Relaxed point defects in Mg2SiGeP4 (I-4)

Each is one defect in a periodic cell, named by the atoms that it adds and removes. Nearby atoms may have rearranged, and its site needn't be the most stable one. Unless it was free, the lattice is the bulk crystal's, which may come from another functional.

Mg in place of one P atom (Ge6Mg13P23Si6, charge +4, atomic moments summing to 0.4 μB), relaxed in r2SCAN+rVV10:
48
Lattice="-8.6083 2.8694 -5.1736 -2.8694 8.6083 5.1736 2.8694 8.6083 -5.1736" pbc="T T T"
Mg -5.691 8.564 -7.796
Mg -5.873 14.483 -7.63
Ge -2.712 11.201 -7.374
P -7.276 7.013 -6.509
P -7.074 12.668 -6.448
P -4.378 10.139 -6.32
Si -5.655 6.038 -5.472
Mg -8.569 14.339 -5.224
Si -5.71 17.189 -5.153
Si -5.719 11.489 -5.122
Si 0.053 11.522 -5.076
Mg -2.876 14.378 -5.083
Mg -2.818 8.552 -4.987
P -6.967 10.043 -3.987
P -4.588 7.044 -3.862
P -1.165 10.102 -3.874
P -4.455 12.829 -3.857
P -6.937 15.788 -3.937
P 1.142 7.029 -3.775
Mg -8.635 11.484 -2.865
Mg -2.857 5.676 -2.6
Ge -5.77 8.631 -2.62
Ge -5.626 14.387 -2.645
Ge -0.015 8.609 -2.54
Mg -2.77 11.493 -2.524
Mg -2.863 17.269 -2.498
P -7.301 13.164 -1.405
P -1.557 7.409 -1.301
P -4.283 9.838 -1.342
P -1.437 1.717 -1.201
P -4.264 4.12 -1.151
P -7.171 7.392 -1.246
P -9.906 9.942 -1.207
P -1.408 13.19 -1.211
P -4.282 15.592 -1.206
Mg -5.683 11.519 -0.155
Mg -0.417 16.929 -0.186
Mg -0.061 5.828 -0.073
Si -2.936 8.63 -0.044
Si -2.898 14.318 0.021
Mg -8.817 11.869 0.224
P -1.675 10.036 1.14
P -4.158 12.911 1.209
P -1.612 4.384 1.289
P -4.134 7.292 1.3
P -7.341 10.057 1.258
Ge -2.905 11.439 2.48
Ge -2.9 5.84 2.598

Mg in place of one Si atom (Ge6Mg13P24Si5, charge -2), relaxed in r2SCAN+rVV10:
48
Lattice="-8.6083 2.8694 -5.1736 -2.8694 8.6083 5.1736 2.8694 8.6083 -5.1736" pbc="T T T"
Mg -5.757 11.468 -10.291
Mg -5.703 8.613 -7.84
Mg -5.784 14.321 -7.8
P -4.249 10.19 -6.631
P -7.137 6.98 -6.474
P -7.293 12.829 -6.529
Si -5.742 5.745 -5.207
Mg -2.96 8.668 -5.21
Mg -5.74 11.486 -5.181
Si -0.046 11.501 -5.188
Si -5.704 17.166 -5.177
Mg -8.603 14.337 -5.123
Mg -2.852 14.268 -5.087
P -1.336 10.132 -3.971
P -6.938 4.334 -3.948
P -4.529 7.134 -3.932
P 1.179 7.181 -3.861
P -6.915 15.784 -3.915
P -7.063 9.936 -3.803
P -4.393 12.928 -3.721
Ge -5.679 2.802 -2.682
Mg -2.867 5.748 -2.633
Ge -5.813 8.523 -2.559
Ge -0.083 8.719 -2.613
Ge 0.016 14.329 -2.551
Ge -5.644 14.389 -2.55
Mg -2.878 17.222 -2.574
Mg -8.593 11.416 -2.548
Mg -2.836 11.505 -2.47
P -4.265 4.103 -1.324
P -1.481 7.385 -1.279
P -4.252 9.751 -1.277
P -7.205 13.162 -1.299
P -1.481 1.649 -1.232
P -7.208 7.255 -1.204
P -10.016 9.815 -1.187
P -4.274 15.648 -1.155
P -1.434 13.151 -1.149
Mg -5.696 11.486 -0.149
Mg 0.002 5.747 -0.013
Si -2.878 8.565 0.019
Si -2.868 14.393 0.033
P -7.276 10 1.14
P -1.656 4.289 1.214
P -4.104 12.928 1.221
P -4.1 7.187 1.305
P -1.641 9.964 1.287
Ge -2.879 11.46 2.577

Mg in place of one Si atom (Ge6Mg13P24Si5, charge -1, atomic moments summing to 0.5 μB), relaxed in r2SCAN+rVV10:
48
Lattice="-8.6083 2.8694 -5.1736 -2.8694 8.6083 5.1736 2.8694 8.6083 -5.1736" pbc="T T T"
Mg -5.755 11.468 -10.304
Mg -5.74 8.593 -7.846
P -4.251 10.193 -6.662
P -7.286 12.839 -6.589
P -7.141 6.977 -6.463
Si -5.736 5.748 -5.208
Mg -2.963 8.663 -5.199
Mg -5.74 11.468 -5.156
Si -0.039 11.493 -5.191
Si -5.699 17.175 -5.17
Mg -8.612 14.324 -5.098
Mg -2.826 14.288 -5.097
P -6.927 4.321 -3.967
P -1.34 10.147 -3.96
P -4.53 7.14 -3.933
P 1.179 7.18 -3.878
P -6.907 15.781 -3.913
P -7.088 9.939 -3.8
P -4.408 12.967 -3.752
Ge -5.659 2.814 -2.698
Mg -8.591 5.722 -2.651
Mg -2.871 5.745 -2.638
Ge -5.806 8.536 -2.563
Ge -0.102 8.679 -2.624
Mg -2.864 17.217 -2.573
Mg -8.604 11.422 -2.528
Mg -2.86 11.508 -2.48
Ge 0.013 14.332 -2.542
Ge -5.65 14.402 -2.523
P -4.262 4.103 -1.318
P -1.487 7.372 -1.27
P -4.259 9.763 -1.278
P -7.201 13.163 -1.292
P -1.478 1.644 -1.23
P -7.2 7.271 -1.205
P -10.017 9.806 -1.179
P -1.447 13.14 -1.161
P -4.267 15.658 -1.151
Mg -5.694 11.493 -0.13
Mg -0.009 5.726 -0.001
Si -2.876 8.574 0.015
Si -2.876 14.385 0.034
P -7.262 9.993 1.147
P -1.669 4.275 1.24
P -4.1 12.928 1.232
P -4.087 7.192 1.301
P -1.646 9.96 1.298
Ge -2.879 11.461 2.586

Mg in place of one Ge atom (Ge5Mg13P24Si6, charge -2), loosely relaxed in r2SCAN+rVV10:
48
Lattice="-8.6083 2.8694 -5.1736 -2.8694 8.6083 5.1736 2.8694 8.6083 -5.1736" pbc="T T T"
Mg -5.728 11.465 -10.311
Mg -5.682 8.5 -7.756
Ge -2.869 11.434 -7.747
Mg -5.791 14.361 -7.63
P -7.154 6.93 -6.392
P -4.3 10.147 -6.449
P -7.133 12.64 -6.356
Si -5.643 11.407 -5.18
Mg -2.907 14.302 -5.194
Si -5.802 5.647 -5.119
Mg -2.816 8.571 -5.12
P -7.017 15.875 -4.058
P -4.45 12.777 -3.98
P -4.547 7.104 -3.91
P -6.955 10.061 -3.94
P -1.187 10.085 -3.863
P -7.048 4.339 -3.781
P 1.308 7.094 -3.821
Mg -8.569 11.539 -2.651
Mg -2.869 5.718 -2.636
Ge -5.755 8.593 -2.592
Ge 0.044 8.585 -2.573
Mg -2.865 11.493 -2.614
Mg -5.738 14.361 -2.592
Mg -2.893 17.205 -2.574
P -10.004 9.928 -1.363
P -1.459 1.626 -1.26
P -4.237 4.077 -1.271
P -1.493 7.377 -1.279
P -4.279 9.854 -1.278
P -1.491 13.16 -1.289
P -7.234 7.433 -1.227
P -7.319 13.086 -1.186
P -4.181 15.639 -1.169
Mg -0.003 11.525 -0.055
Si -2.851 2.859 0.008
Mg -0.009 5.738 -0.005
Si -2.888 8.626 -0.027
Si -8.693 8.675 -0.034
Mg -5.786 11.512 -0.021
Si -2.828 14.419 0.017
P -4.125 7.218 1.208
P -7.386 10.002 1.246
P -1.642 10.034 1.209
P -4.07 12.955 1.228
P -1.631 4.269 1.282
Ge -2.889 5.772 2.564
Ge -2.871 11.48 2.577

Mg in place of one Ge atom (Ge5Mg13P24Si6, charge -1, atomic moments summing to 0.5 μB), relaxed in r2SCAN+rVV10:
48
Lattice="-8.6083 2.8694 -5.1736 -2.8694 8.6083 5.1736 2.8694 8.6083 -5.1736" pbc="T T T"
Mg -5.735 11.472 -10.297
Mg -5.677 8.494 -7.712
Ge -2.868 11.436 -7.738
Mg -5.793 14.36 -7.646
P -7.152 6.927 -6.381
P -4.276 10.143 -6.42
P -7.128 12.64 -6.373
Si -5.655 11.407 -5.191
Si 0.017 11.462 -5.162
Si -5.811 5.64 -5.103
Mg -2.809 8.547 -5.102
P -7.043 15.88 -4.118
P -4.457 12.821 -4.02
P -4.546 7.09 -3.907
P -6.951 10.068 -3.943
P -1.187 10.077 -3.861
P -7.047 4.329 -3.77
P 1.322 7.09 -3.798
Mg -8.574 11.529 -2.653
Mg -2.866 5.715 -2.619
Ge -5.746 8.6 -2.607
Ge 0.041 8.576 -2.566
Mg -2.88 11.496 -2.61
Mg -5.749 14.37 -2.548
P -10.024 9.935 -1.356
P -1.458 1.626 -1.252
P -4.233 4.069 -1.268
P -7.231 7.435 -1.258
P -1.49 7.375 -1.274
P -4.283 9.858 -1.282
P -1.495 13.176 -1.283
P -7.335 13.085 -1.19
P -4.142 15.644 -1.188
Mg -5.76 5.721 -0.064
Si -8.665 8.687 -0.067
Mg -0.028 11.463 -0.074
Mg -0.01 5.739 0.001
Si -2.888 8.623 -0.033
Mg -5.779 11.513 -0.023
Si -2.822 14.421 0.055
P -4.13 7.219 1.197
P -7.392 10.005 1.245
P -1.659 10.028 1.22
P -4.072 12.953 1.235
P -1.638 4.267 1.282
Ge -2.886 5.778 2.553
Mg -5.738 8.618 2.584
Ge -2.875 11.482 2.594

Ge in place of one Mg atom (Ge13Mg23P48Si12, charge +2), relaxed in r2SCAN+rVV10:
96
Lattice="-5.7388 5.7388 -10.3472 -8.6083 -8.6083 -5.1736 -8.6083 8.6083 5.1736" pbc="T T T"
P -12.822 -1.342 -14.232
Ge -14.342 -0.007 -12.928
P -12.973 -4.097 -11.594
P -13.014 1.531 -11.634
P -18.688 1.634 -11.574
Si -8.628 2.846 -10.354
Si -14.292 -2.827 -10.32
Mg -11.441 -0.027 -10.302
Si -14.392 2.824 -10.303
Mg -17.228 5.753 -10.337
P -9.831 -4.273 -9.114
P -9.844 1.478 -9.064
P -13.082 4.21 -9.101
P -18.919 4.333 -9.087
P -7.378 4.26 -9.118
P -15.554 7.184 -9.1
P -9.841 7.215 -9.112
P -13.094 -1.449 -9.045
P -15.603 1.46 -9.024
Mg -11.448 -2.878 -7.765
Ge -8.598 -0.003 -7.76
Mg -5.755 2.852 -7.765
Ge -14.329 5.705 -7.78
Ge -8.582 5.767 -7.824
Mg -17.189 8.594 -7.778
Mg -11.481 8.614 -7.759
Ge -14.339 0.003 -7.71
Mg -17.261 2.912 -7.749
Mg -11.434 2.886 -7.693
Ge -20.121 5.767 -7.695
P -10.076 -7.002 -6.485
P -12.852 6.938 -6.457
P -7.076 7.076 -6.465
P -15.806 -1.233 -6.394
P -10.072 -1.231 -6.438
P -12.855 1.222 -6.392
P -7.145 1.226 -6.415
P -15.813 4.51 -6.443
P -9.986 4.56 -6.406
P -18.604 6.983 -6.431
P -15.821 10.249 -6.436
Mg -8.572 -2.844 -5.214
Si -11.449 -0.016 -5.154
Si -5.735 0.004 -5.171
Mg -14.35 2.871 -5.173
Si -17.203 5.737 -5.18
Si -11.449 5.745 -5.172
Mg -14.332 8.596 -5.206
Si -11.495 11.492 -5.163
Mg -8.586 2.866 -5.127
Mg -8.637 8.633 -5.109
P -10.133 -4.417 -3.874
P -12.628 -1.477 -3.913
P -6.984 -1.393 -3.913
P -15.973 1.383 -3.918
P -10.255 1.397 -3.88
P -4.509 1.406 -3.915
P -12.688 4.336 -3.936
P -6.949 4.39 -3.909
P -10.242 7.125 -3.885
P -15.984 7.151 -3.935
P -12.71 10.076 -3.921
Ge -5.766 -2.912 -2.653
Mg -14.314 -0.043 -2.631
Mg -8.596 0.019 -2.562
Mg -2.919 -0.046 -2.598
Ge -17.213 2.859 -2.623
Ge -11.501 2.871 -2.565
Ge -5.7 2.899 -2.583
Mg -14.327 5.757 -2.628
Ge -11.477 8.615 -2.582
Ge -11.434 -2.903 -2.511
Mg -8.609 5.735 -2.539
P -4.336 -1.71 -1.26
P -7.19 1.679 -1.267
P -15.758 4.122 -1.312
P -12.952 7.385 -1.258
P -10.004 9.836 -1.265
P -9.983 -1.647 -1.223
P -12.997 1.626 -1.244
P -10.02 4.085 -1.238
P -4.213 4.11 -1.227
Mg -5.759 -0.005 -0.027
Si -2.827 2.807 -0.022
Si -14.394 2.913 -0.031
Si -8.603 2.871 0.009
Mg -11.481 5.744 -0.006
Mg -5.728 5.72 0.02
Si -8.613 8.612 0.008
Mg -11.471 11.463 -0.003
P -13.124 4.235 1.241
P -7.383 4.27 1.268
P -9.848 7.21 1.256
Ge -8.618 5.745 2.581
P -7.123 6.966 3.891
Mg -8.635 8.572 5.112

Si in place of one Mg atom (Ge12Mg23P48Si13, charge +2), relaxed in r2SCAN+rVV10:
96
Lattice="-5.7388 5.7388 -10.3472 -8.6083 -8.6083 -5.1736 -8.6083 8.6083 5.1736" pbc="T T T"
P -12.867 -1.294 -14.186
Si -14.347 -0.013 -12.922
P -15.638 -1.494 -11.67
P -13.07 1.484 -11.669
P -12.98 -4.099 -11.584
P -18.69 1.632 -11.567
Si -14.292 -2.818 -10.318
Mg -11.459 -0.023 -10.306
Si -14.402 2.804 -10.302
Si -8.636 2.839 -10.346
Mg -17.239 5.753 -10.333
P -9.838 -4.276 -9.113
P -9.854 1.472 -9.056
P -13.086 4.192 -9.099
P -18.937 4.343 -9.08
P -7.383 4.258 -9.114
P -15.559 7.179 -9.097
P -9.846 7.212 -9.109
P -13.094 -1.45 -9.034
P -15.613 1.456 -9.009
Mg -11.45 -2.882 -7.756
Mg -5.76 2.85 -7.76
Ge -14.333 5.695 -7.782
Ge -8.573 5.779 -7.823
Mg -17.195 8.588 -7.773
Mg -11.486 8.612 -7.753
Ge -14.346 -0.002 -7.698
Ge -8.607 -0.01 -7.749
Mg -17.276 2.915 -7.745
Mg -11.432 2.887 -7.677
Ge -20.142 5.776 -7.686
P -10.08 -7.013 -6.487
P -12.855 6.927 -6.458
P -15.811 -1.237 -6.381
P -10.075 -1.243 -6.422
P -12.86 1.217 -6.381
P -7.152 1.226 -6.41
P -15.821 4.507 -6.441
P -9.973 4.569 -6.401
P -18.615 6.983 -6.424
P -15.827 10.242 -6.427
Mg -8.58 -2.861 -5.193
Si -5.743 -0.001 -5.168
Mg -14.356 2.869 -5.167
Si -17.209 5.736 -5.177
Si -11.448 5.744 -5.168
Mg -14.333 8.588 -5.205
Si -11.501 11.493 -5.159
Si -11.451 -0.02 -5.144
Mg -8.59 2.865 -5.116
Mg -8.627 8.626 -5.116
P -12.621 -1.491 -3.904
P -6.99 -1.398 -3.905
P -15.977 1.379 -3.912
P -10.263 1.396 -3.868
P -4.517 1.398 -3.907
P -12.691 4.336 -3.934
P -6.95 4.394 -3.906
P -10.24 7.126 -3.885
P -15.993 7.152 -3.932
P -12.714 10.073 -3.918
P -10.097 -4.467 -3.825
Ge -5.782 -2.932 -2.649
Mg -14.314 -0.051 -2.629
Mg -2.938 -0.061 -2.58
Mg -8.598 0.019 -2.554
Ge -17.22 2.855 -2.62
Ge -11.512 2.87 -2.555
Ge -5.695 2.905 -2.574
Mg -14.333 5.758 -2.629
Ge -11.479 8.613 -2.58
Ge -11.423 -2.914 -2.5
Mg -8.614 5.733 -2.533
P -7.193 1.686 -1.263
P -15.765 4.124 -1.314
P -12.956 7.382 -1.257
P -10.009 9.833 -1.259
P -4.362 -1.727 -1.244
P -9.985 -1.649 -1.211
P -13.013 1.623 -1.235
P -10.028 4.084 -1.23
P -4.203 4.107 -1.208
Mg -5.773 -0.009 -0.02
Si -2.815 2.797 -0.008
Si -14.413 2.914 -0.022
Si -8.608 2.871 0.017
Mg -11.489 5.744 0.001
Mg -5.729 5.715 0.031
Si -8.622 8.608 0.017
Mg -11.479 11.456 0.006
P -13.132 4.229 1.243
P -7.392 4.271 1.28
P -9.86 7.209 1.267
Ge -8.629 5.748 2.593
P -7.131 6.972 3.902
Mg -8.635 8.583 5.133
